Relaxed surfaces of LaBiO2Se (Cmcm)

Miller indices refer to the conventional cell with roughly a = 5.6 Å, b = 12.5 Å, c = 5.5 Å. A slab's termination, or an adsorbate's site, needn't be the most stable one. Unless it was free, the lattice is the bulk crystal's, which may come from another functional.

A (010) slab (6 Bi, 6 La, 12 O and 6 Se atoms), relaxed in r2SCAN:
30
Lattice="5.6086 0 0 0 5.597 0 0 0 34.1866" pbc="T T F"
Se 0 4.198 8.168
La 0 1.399 9.57
Bi 2.804 4.198 9.732
O 1.472 0.042 10.897
O 4.137 0.042 10.897
O 1.472 2.756 10.897
O 4.137 2.756 10.897
Bi 2.804 1.399 12.099
La 0 4.198 12.21
Se 0 1.399 13.96
Se 2.804 4.198 14.015
La 2.804 1.399 15.717
Bi 0 4.198 15.956
O 1.364 0 17.093
O 4.245 0 17.093
O 1.364 2.798 17.093
O 4.245 2.798 17.093
Bi 0 1.399 18.231
La 2.804 4.198 18.469
Se 2.804 1.399 20.171
Se 0 4.198 20.226
La 0 1.399 21.977
Bi 2.804 4.198 22.088
O 1.472 2.84 23.289
O 4.137 2.84 23.289
O 1.472 5.555 23.289
O 4.137 5.555 23.289
Bi 2.804 1.399 24.454
La 0 4.198 24.616
Se 0 1.399 26.019

A (131) slab (8 Bi, 8 La, 16 O and 8 Se atoms), relaxed in r2SCAN:
40
Lattice="7.9236 0 0 1.9685 8.5924 0 0 0 25.6942" pbc="T T F"
O 2.962 5.086 7.834
O 6.982 5.119 7.928
La 2.996 2.755 8.465
Bi 6.934 2.894 8.539
Se 1.065 0.303 8.691
Se 4.913 0.269 8.651
Bi 8.977 5.847 8.689
La 4.967 6.087 8.693
O 0.975 3.772 9.315
O 4.997 3.751 9.295
O 6.919 2.485 10.681
O 3.01 2.465 10.796
La 6.947 0.07 11.164
Bi 2.958 0.257 11.275
Se 2.94 5.998 11.291
Se 6.953 6.052 11.384
Bi 4.981 3.236 11.54
La 0.986 3.404 11.74
O 4.959 1.127 12.136
O 1.012 1.071 12.155
O 4.943 8.266 13.539
O 8.919 8.21 13.559
La 4.969 5.934 13.954
Bi 8.897 6.101 14.154
Se 6.925 3.285 14.31
Bi 1.029 0.488 14.419
Se 3.015 3.339 14.403
La 4.964 0.674 14.53
O 2.945 6.872 14.898
O 6.96 6.852 15.013
O 4.98 5.565 16.379
O 8.882 5.586 16.399
Se 2.921 0.441 17.003
Se 6.997 0.476 17.044
La 0.988 3.251 17.001
Bi 4.902 3.49 17.006
Bi 6.944 6.444 17.155
La 2.959 6.582 17.229
O 6.896 4.218 17.766
O 2.993 4.251 17.861

A (130) slab (8 Bi, 8 La, 16 O and 8 Se atoms), relaxed in r2SCAN:
40
Lattice="5.597 0 0 0 10.4543 0 0 0 27.4493" pbc="T T F"
Bi 1.399 7.309 7.788
O 0.073 5.562 7.973
O 2.726 5.562 7.973
Se 1.399 0.501 8.053
La 1.399 3.696 8.468
La 4.198 9.978 9.273
O 2.804 7.906 9.361
O 5.591 7.906 9.361
Bi 4.198 6.034 9.515
Se 4.198 2.769 9.599
Bi 1.399 1.453 11.162
O 2.814 10.17 11.245
O 5.581 10.17 11.245
Se 1.399 4.929 11.269
La 1.399 8.203 11.395
La 4.198 3.901 12.62
O 2.811 1.9 12.897
O 5.585 1.9 12.897
Se 4.198 7.231 12.855
Bi 4.198 0.13 13.01
Bi 1.399 6.042 14.439
O 0.012 4.272 14.552
O 2.786 4.272 14.552
Se 1.399 9.395 14.594
La 1.399 2.271 14.83
La 4.198 8.423 16.054
Se 4.198 1.243 16.18
O 0.016 6.457 16.204
O 2.783 6.457 16.204
Bi 4.198 4.719 16.287
Bi 1.399 0.139 17.934
Se 1.399 3.404 17.85
O 0.006 8.721 18.088
O 2.793 8.721 18.088
La 1.399 6.648 18.176
La 4.198 2.476 18.982
Se 4.198 5.671 19.396
O 2.871 0.611 19.476
O 5.524 0.611 19.476
Bi 4.198 9.318 19.661

A (110) slab (6 Bi, 6 La, 12 O and 6 Se atoms), relaxed in r2SCAN:
30
Lattice="5.597 0 0 0 6.8102 0 0 0 30.0414" pbc="T T F"
Bi 4.198 0.077 8.276
O 2.855 1.626 8.645
O 5.541 1.626 8.645
Se 1.399 5.064 8.764
La 4.198 3.429 9.307
La 1.399 1.09 10.365
Se 4.198 6.301 11.007
O 2.817 2.918 11.218
O 5.578 2.918 11.218
Bi 1.399 4.497 11.876
Bi 4.198 2.468 12.955
Se 1.399 0.591 13.735
O 2.817 4.047 13.695
O 5.578 4.047 13.695
La 4.198 5.865 14.533
La 1.399 3.373 15.509
Se 4.198 1.837 16.306
O 0.019 5.191 16.347
O 2.78 5.191 16.347
Bi 1.399 6.77 17.086
Bi 4.198 4.741 18.166
O 0.019 6.321 18.824
O 2.78 6.321 18.824
Se 1.399 2.937 19.035
La 4.198 1.338 19.677
La 1.399 5.809 20.735
Se 4.198 4.174 21.278
O 0.056 0.802 21.397
O 2.742 0.802 21.397
Bi 1.399 2.351 21.766
